Relaxed structures from a DFT study of an O vacancy near the interface of HfO2 on GaN(0001)

They can include metastable forms and reference structures, such as a clean host or a free molecule. Learned potentials proposed many of the starting structures, and made any amorphous part.

A periodic cell (Ga150H8Hf72N150O145), relaxed in HSE06:
525
Lattice="11.037 11.47 0 -11.92 11.47 0 0.3635 -0.1144 23.3649" pbc="T T T"
N -2.527 2.596 0.088
N 2.573 3.978 0.104
N -6.596 6.393 0.14
N 4.892 6.388 0.117
N -1.226 7.866 0.086
N -10.485 10.25 0.124
N 0.992 10.25 0.121
N -5.201 11.891 0.085
N 6.281 11.894 0.095
N -2.97 14.068 0.076
N -6.135 14.839 0.069
N 5.333 14.845 0.083
N 2.124 15.445 0.116
N -0.944 16.187 0.145
N -1.671 19.339 0.106
N 0.573 1.586 0.196
N -0.5 4.716 0.158
N 1.841 7.02 0.163
N -4.477 8.641 0.208
N 7.001 8.636 0.211
N -7.317 9.346 0.233
N 4.165 9.344 0.212
N 0.13 13.061 0.191
N 1.389 18.491 0.154
N -3.472 5.637 0.275
N -2.147 10.926 0.332
N 9.331 10.925 0.338
N -3.912 17.106 0.273
N -8.252 12.447 0.369
N 3.225 12.447 0.373
Ga 4.383 4.566 0.712
Ga 0.55 8.426 0.704
Ga -2.652 9.074 0.724
Ga 3.928 16.04 0.726
Ga 0.109 19.897 0.714
Ga -3.102 20.547 0.733
Ga -0.741 2.905 0.834
Ga 1.263 5.254 0.807
Ga -1.642 6.109 0.825
Ga 5.838 10.077 0.847
Ga -8.686 10.599 0.781
Ga 2.796 10.594 0.771
Ga -3.436 12.314 0.79
Ga 8.044 12.311 0.8
Ga -1.191 14.378 0.823
Ga -4.37 15.255 0.777
Ga 7.104 15.258 0.783
Ga 0.815 16.725 0.808
Ga -2.087 17.571 0.828
Ga -4.846 6.863 0.948
Ga 3.56 7.61 0.902
Ga -5.634 10.084 0.855
Ga -6.527 13.095 0.874
Ga 4.947 13.094 0.88
Ga -9.672 13.671 0.9
Ga 1.803 13.669 0.906
Ga -5.285 18.329 0.948
Ga 3.101 19.075 0.913
Ga -11.815 11.385 0.996
Ga -0.336 11.389 0.994
N 4.446 4.575 2.712
N 0.512 8.394 2.707
N -2.596 9.138 2.724
N 4 16.047 2.723
N 0.07 19.863 2.714
N -3.039 20.606 2.728
N -0.802 3.002 2.796
N -3.905 3.817 2.753
N 1.357 5.316 2.765
N -1.702 6.103 2.779
N 3.579 7.623 2.823
N -5.653 9.98 2.804
N 5.825 9.977 2.797
N -8.75 10.67 2.769
N 2.729 10.667 2.761
N -3.453 12.235 2.756
N 8.026 12.232 2.761
N -6.541 13.013 2.805
N 4.936 13.012 2.809
N -9.65 13.73 2.834
N 1.825 13.729 2.838
N -1.246 14.473 2.791
N -4.345 15.285 2.75
N 0.912 16.787 2.767
N -2.143 17.57 2.781
N -5.255 18.326 2.848
N 3.131 19.094 2.832
N -4.815 6.86 2.85
N -0.376 11.417 2.888
N -0.817 22.885 2.891
Ga -2.579 2.536 3.412
Ga 2.7 4.062 3.404
Ga -0.395 4.804 3.412
Ga -3.459 5.591 3.426
Ga 4.889 6.334 3.429
Ga 1.796 7.106 3.398
Ga -1.255 7.897 3.382
Ga -4.347 8.67 3.414
Ga 7.129 8.665 3.414
Ga -7.422 9.423 3.412
Ga 4.058 9.421 3.41
Ga -10.498 10.139 3.432
Ga 0.981 10.14 3.426
Ga -2.171 10.915 3.416
Ga 9.308 10.91 3.419
Ga -5.208 11.749 3.437
Ga 6.269 11.741 3.433
Ga 3.166 12.449 3.41
Ga -8.309 12.453 3.413
Ga -3.02 14.008 3.415
Ga -6.122 14.808 3.395
Ga 5.353 14.807 3.396
Ga 2.252 15.531 3.407
Ga -0.839 16.27 3.418
Ga -3.901 17.057 3.431
Ga 4.446 17.807 3.431
Ga 1.349 18.574 3.408
Ga -1.699 19.364 3.387
Ga 0.506 1.748 3.466
Ga 0.059 13.221 3.468
N -6.115 14.785 5.348
N 5.362 14.784 5.349
N 0.498 1.762 5.404
N 2.708 4.068 5.362
N -0.39 4.821 5.374
N -3.469 5.599 5.376
N 4.91 6.356 5.37
N 1.811 7.115 5.359
N -1.265 7.893 5.351
N 7.13 8.648 5.364
N -4.348 8.656 5.37
N -7.431 9.41 5.367
N 4.049 9.409 5.364
N 0.953 10.163 5.379
N -2.157 10.933 5.371
N 9.322 10.924 5.371
N -5.219 11.718 5.379
N 6.259 11.708 5.374
N -8.315 12.465 5.364
N 3.159 12.462 5.359
N 0.053 13.235 5.407
N -3.023 14.002 5.377
N 8.455 14 5.372
N 2.262 15.538 5.364
N -0.83 16.287 5.378
N -3.908 17.063 5.378
N 4.468 17.829 5.376
N 1.369 18.583 5.369
N -1.707 19.358 5.355
N 0.513 21.629 5.384
Ga 2.276 2.274 5.981
Ga -0.822 3.044 6.024
Ga 4.479 4.579 5.996
Ga 1.377 5.336 6.003
Ga -1.702 6.113 6.002
Ga -4.802 6.878 6.005
Ga 6.679 6.872 6.011
Ga 3.583 7.63 5.996
Ga 0.493 8.386 6.012
Ga 8.883 9.146 6.032
Ga -2.588 9.157 6.023
Ga -5.671 9.929 6.004
Ga 5.813 9.915 6.01
Ga -8.757 10.68 5.998
Ga 2.723 10.677 5.997
Ga -0.385 11.439 5.999
Ga 11.091 11.435 5.996
Ga -3.458 12.217 6.025
Ga 8.02 12.21 6.011
Ga -6.547 12.995 5.981
Ga 4.93 12.984 5.967
Ga 1.832 13.742 5.981
Ga -1.266 14.515 6.042
Ga -4.348 15.28 6.006
Ga 7.132 15.281 5.991
Ga 4.031 16.047 5.989
Ga 0.931 16.803 6.012
Ga -2.142 17.577 6.013
Ga 3.137 19.103 5.999
Ga 0.047 19.852 6.019
N 2.273 2.277 7.926
N 4.489 4.582 7.933
N -8.764 10.684 7.945
N 2.714 10.684 7.943
N 11.088 11.451 7.947
N -6.54 12.984 7.926
N 4.941 12.972 7.905
N 1.833 13.745 7.925
N 7.142 15.282 7.942
N 4.043 16.051 7.93
N -0.816 3.049 7.994
N 1.375 5.339 7.969
N -1.71 6.115 7.963
N -4.807 6.888 7.965
N 6.675 6.874 7.957
N 3.576 7.635 7.95
N 0.48 8.39 7.967
N -2.591 9.167 7.981
N 8.878 9.15 7.988
N -5.679 9.926 7.952
N 5.811 9.905 7.958
N -0.386 11.458 7.952
N -3.456 12.207 7.98
N 8.024 12.201 7.961
N -1.258 14.519 8.016
N -4.343 15.273 7.952
N 0.935 16.806 7.978
N -2.141 17.578 7.967
N 3.134 19.105 7.961
N 0.042 19.856 7.975
Ga 2.733 4.06 8.536
Ga -8.307 12.48 8.532
Ga 3.174 12.478 8.529
Ga 5.363 14.754 8.52
Ga 2.283 15.522 8.542
Ga 0.523 1.751 8.577
Ga -0.397 4.852 8.611
Ga -3.48 5.61 8.576
Ga 4.916 6.372 8.613
Ga 1.818 7.132 8.592
Ga -1.286 7.892 8.639
Ga -4.357 8.677 8.632
Ga -7.437 9.418 8.593
Ga 4.046 9.413 8.585
Ga 0.938 10.185 8.561
Ga -2.128 10.939 8.642
Ga 9.342 10.921 8.63
Ga -5.235 11.701 8.591
Ga 6.248 11.686 8.572
Ga 0.087 13.225 8.596
Ga -3.04 13.992 8.607
Ga 8.443 13.982 8.571
Ga -6.116 14.769 8.56
Ga -0.835 16.322 8.643
Ga -3.922 17.077 8.601
Ga 4.461 17.835 8.587
Ga 1.373 18.594 8.604
Ga -1.73 19.354 8.645
Ga 0.496 21.652 8.558
Ga 7.117 8.63 8.687
N 5.373 14.745 10.444
N 2.756 4.045 10.475
N -3.507 5.61 10.528
N 4.857 6.38 10.546
N 4.034 9.431 10.539
N 0.935 10.198 10.498
N -5.234 11.693 10.54
N 6.257 11.687 10.515
N -8.293 12.489 10.459
N 3.199 12.491 10.453
N 8.44 13.969 10.545
N -6.119 14.766 10.5
N 2.324 15.509 10.478
N -3.909 17.058 10.509
N 0.493 21.664 10.493
N 0.548 1.759 10.555
N -0.405 4.859 10.611
N 1.779 7.13 10.57
N -1.3 7.893 10.597
N 7.103 8.64 10.634
N -4.373 8.699 10.586
N -7.45 9.428 10.551
N -2.104 10.946 10.608
N 9.365 10.936 10.591
N 0.127 13.232 10.57
N -3.041 13.966 10.587
N 4.435 17.838 10.554
N 1.357 18.589 10.588
N -1.73 19.36 10.601
N -0.808 16.324 10.653
Ga -0.812 3.034 11.046
Ga 7.101 15.277 11.034
Ga 2.343 2.279 11.085
Ga 4.516 4.594 11.124
Ga 1.431 5.289 11.066
Ga -4.82 6.916 11.134
Ga 0.461 8.453 11.124
Ga -8.779 10.726 11.074
Ga 2.712 10.724 11.056
Ga 7.999 12.15 11.142
Ga -6.54 12.992 11.149
Ga 4.956 12.978 11.128
Ga 1.926 13.744 11.131
Ga -1.244 14.498 11.078
Ga -4.374 15.311 11.094
Ga 4.082 16.01 11.102
Ga 1.024 16.749 11.122
Ga 0.022 19.916 11.119
Ga 3.567 7.661 11.157
Ga 5.791 9.937 11.233
Ga 11.123 11.435 11.223
Ga -3.485 12.151 11.17
Ga 3.121 19.136 11.18
Ga -1.782 6.134 11.287
Ga 8.856 9.148 11.341
Ga -2.606 9.171 11.337
Ga -5.714 9.961 11.273
Ga -0.337 11.448 11.253
Ga -2.23 17.597 11.28
Ga 6.662 6.827 11.5
O 2.538 11.027 12.847
O -0.882 2.789 12.9
O 1.892 5.212 12.889
H -2.639 9.256 12.893
H 8.874 9.288 12.899
O -8.984 11.023 12.861
O 4.923 12.874 12.939
O -1.292 14.202 12.924
O 7.076 15.211 12.913
O 4.356 15.732 12.933
O 1.621 16.725 12.938
O 2.421 2.429 13.006
O -5.071 6.937 12.982
O 3.287 7.931 13.024
O 0.598 8.607 13.009
O -6.629 12.846 12.95
O 2.064 13.867 13.03
O -4.409 15.221 12.973
O -7.247 15.931 13.026
O 0.204 20.075 12.996
O -2.177 6.247 13.073
O -5.847 9.971 13.141
O 5.625 10.131 13.101
O -11.611 11.496 13.103
O -0.068 11.501 13.129
O -3.625 12.085 13.095
O 7.891 12.131 13.07
O -2.605 17.746 13.077
O 2.952 19.345 13.067
Hf 1.544 7.002 13.852
Hf -3.124 13.979 13.859
Hf 8.369 14 13.861
Hf 1.117 18.497 13.886
Hf 0.608 1.83 13.988
Hf 0.258 13.334 14.012
Hf -5.065 5.149 14.069
Hf 3.531 12.306 14.131
Hf -5.572 16.8 14.052
Hf 3.101 4.095 14.195
Hf -6.352 8.069 14.185
Hf -7.987 12.24 14.179
Hf 4.776 8.615 14.314
Hf -10.235 10.163 14.337
Hf 1.298 10.154 14.314
Hf 2.892 15.786 14.314
O 5.117 6.72 14.506
Hf -4.567 11.085 14.632
Hf 6.943 11.177 14.618
O 4.263 17.539 14.612
O -0.012 6.004 14.739
O -0.432 17.438 14.696
Hf -2.023 6.203 15.013
O -4.658 9.009 14.978
O 6.711 9.119 14.981
O 3.344 10.314 15.019
O -2.725 15.524 15.044
Hf -2.431 17.637 15.002
O -2.409 4.101 15.053
O -10.025 12.233 15.112
O 1.548 12.187 15.118
O 1.381 3.328 15.223
O -8.362 10.407 15.157
O 1.069 14.824 15.229
O -1.021 1.777 15.342
O 2.571 5.806 15.292
O 1.6 8.25 15.435
O -1.408 13.216 15.36
O -7.994 13.972 15.424
O 1.991 17.347 15.423
O -6.334 11.871 15.529
O -4.144 13.206 15.499
O 7.339 13.22 15.497
O 3.555 14.003 15.459
O 1.03 19.731 15.476
O -4.022 6.293 15.559
O 5.168 11.915 15.553
O -4.387 17.743 15.559
O -5.942 15.623 15.691
O -0.06 10.127 15.812
O 5.598 15.579 15.758
O -0.576 21.622 15.802
O -2.916 10.71 15.871
O 8.548 10.728 15.866
O -7.176 8.375 16.13
O -1.785 7.945 16.233
O -2.23 19.418 16.227
Hf 0.704 4.925 16.34
O 4.274 8.49 16.348
Hf 0.267 16.395 16.336
Hf 7.798 8.852 16.622
Hf -5.892 13.747 16.644
Hf -3.631 8.852 16.658
Hf -1.171 11.6 16.678
Hf 10.277 11.622 16.694
Hf 5.556 13.731 16.691
Hf -2.111 3.123 16.886
O -1.491 5.29 16.882
Hf -7.265 10.387 16.861
Hf 4.26 10.492 16.938
Hf -2.513 14.573 16.879
O -1.902 16.723 16.893
Hf 2.98 7.098 16.966
Hf 2.077 13.704 17.05
Hf 2.541 18.585 16.995
O -5.235 10.178 17.13
Hf -9.392 13.665 17.051
Hf 0.038 8.556 17.206
O 6.267 10.188 17.206
Hf -0.445 20.04 17.177
O 4.65 5.84 17.253
O 4.214 17.314 17.306
O 2.418 4.33 17.355
Hf -4.807 5.466 17.398
O 0.856 6.602 17.394
O 1.984 15.827 17.39
Hf -5.242 16.944 17.362
O 0.838 1.212 17.538
O 0.432 12.622 17.544
O -4.377 14.953 17.506
O -0.508 14.983 17.546
O 0.297 18.055 17.503
O -0.13 3.619 17.64
O 7.107 14.935 17.572
O -8.372 11.98 17.707
O 3.084 12.002 17.715
O -4.6 7.501 17.88
O 6.901 7.502 17.867
O 2.006 8.894 17.902
O 1.617 20.354 17.863
O -2.1 12.869 18.028
O 9.361 12.902 18.028
O -7.481 14.308 18.066
O 3.99 14.306 18.098
O -0.868 10.152 18.196
O -1.271 21.666 18.198
O -5.805 12.402 18.311
O 5.63 12.368 18.32
O -3.308 9.562 18.675
O 8.214 9.557 18.666
Hf 3.839 4.749 18.775
O -7.054 9.844 18.848
Hf 3.393 16.208 18.811
O -3.508 17.283 18.823
Hf -1.142 5.58 18.891
O -3.082 5.828 18.857
O 4.412 9.924 18.908
Hf -1.546 17.114 18.865
O 3.092 6.72 19.03
O -0.826 7.582 19.095
O 2.642 18.188 19.066
O -1.466 19.133 19.122
Hf 0.051 2.25 19.201
Hf -5.104 10.592 19.159
Hf 6.406 10.579 19.213
Hf -0.381 13.7 19.177
O -6.042 16.334 19.209
O 5.436 16.325 19.244
O 2.148 2.706 19.311
O 1.693 14.175 19.321
Hf 3.897 12.611 19.626
Hf -7.561 12.655 19.59
O -1.812 15.194 19.611
O -1.424 3.68 19.674
Hf -3.686 7.598 19.732
Hf -8.624 8.906 19.713
Hf 2.862 8.899 19.71
Hf -4.02 19.071 19.692
Hf -1.838 10.463 19.946
Hf 9.656 10.46 19.955
O -0.074 0.555 20.314
O -0.511 12.006 20.299
O 6.435 8.915 20.434
O -9.159 10.665 20.384
O 2.327 10.67 20.391
O -3.56 11.633 20.435
O 7.931 11.64 20.439
O -5.078 8.947 20.471
O -6.199 11.559 20.721
O -6.346 13.992 20.664
O 5.118 13.976 20.685
O 1.408 5.116 20.771
O 5.3 11.555 20.762
O 0.94 16.564 20.769
O 3.941 4.698 20.937
O 1.402 7.89 20.899
O -2.417 8.667 20.908
O 0.908 19.337 20.851
O 3.476 16.166 20.962
O -2.883 20.196 20.993
O -1.393 5.87 21.082
O -7.491 7.912 21.141
O 4.03 7.888 21.111
Hf -5.744 15.896 21.115
O -1.839 17.36 21.074
O -4.641 6.469 21.198
Hf 5.709 15.877 21.155
O -5.025 17.934 21.173
O 0.225 2.85 21.288
Hf -0.603 7.8 21.264
O -0.347 9.847 21.265
O -8.948 12.935 21.317
O 2.519 12.932 21.328
O -0.246 14.293 21.279
O -3.969 14.884 21.256
O 7.489 14.89 21.294
Hf -1.08 19.296 21.311
O -0.766 21.33 21.263
Hf 2.168 3.335 21.426
Hf 1.695 14.791 21.443
Hf 2.673 6.429 21.477
Hf -4.817 12.823 21.501
Hf 6.669 12.828 21.521
Hf 2.194 17.898 21.453
Hf -10.473 11.402 21.623
Hf 0.996 11.386 21.62
Hf -1.47 3.904 21.701
Hf -1.91 15.384 21.658
Hf -5.734 8.041 22.106
Hf 5.79 8.019 22.074
H -3.205 5.754 22.649
H -3.646 17.224 22.648
H -1.671 10.814 22.689
H 9.8 10.812 22.694
H -7.943 12.431 22.716
H 3.533 12.437 22.721
